Relaxed surfaces of V12Al3C8 (P63/mcm)

Miller indices refer to the conventional cell with roughly a = 5.0 Å, c = 22.4 Å. A slab's termination, or an adsorbate's site, needn't be the most stable one. Unless it was free, the lattice is the bulk crystal's, which may come from another functional.

A (0001) slab (6 Al, 16 C and 24 V atoms), relaxed in PBEsol with the first 26 atoms held:
46
Lattice="5.0073 0 0 -2.5037 4.3365 0 0 0 34.9108" pbc="T T F"
V 3.236 0 11.671
V 0.886 1.534 11.671
V -1.618 2.802 11.671
C 2.504 1.445 12.897
C 0 2.891 12.897
V 1.771 0 14.123
V -0.886 1.534 14.123
V 1.618 2.802 14.123
C 3.341 0 15.285
C 0.833 1.443 15.285
C -1.671 2.894 15.285
V 0 0 16.329
V 2.504 1.445 16.397
V 0 2.891 16.397
Al 1.65 0 18.514
Al -0.825 1.429 18.514
Al 1.679 2.908 18.514
V 2.504 1.445 20.631
V 0 2.891 20.631
V 0 0 20.699
C 3.341 0 21.743
C 0.833 1.443 21.743
C -1.671 2.894 21.743
V 1.771 0 22.905
V -0.886 1.534 22.905
V 1.618 2.802 22.905
Al 3.365 0 7.289
Al 0.821 1.423 7.289
Al -1.682 2.914 7.289
V 2.504 1.445 9.388
V 0 2.891 9.388
V 0 0 9.469
C 1.668 0 10.507
C -0.834 1.445 10.507
C 1.669 2.892 10.507
C 2.504 1.445 24.131
C 0 2.891 24.131
V 3.242 0 25.358
V 0.883 1.529 25.358
V -1.621 2.808 25.358
C 1.664 0 26.544
C -0.832 1.441 26.544
C 1.672 2.896 26.544
V 0 0 27.517
V 2.504 1.445 27.596
V 0 2.891 27.596
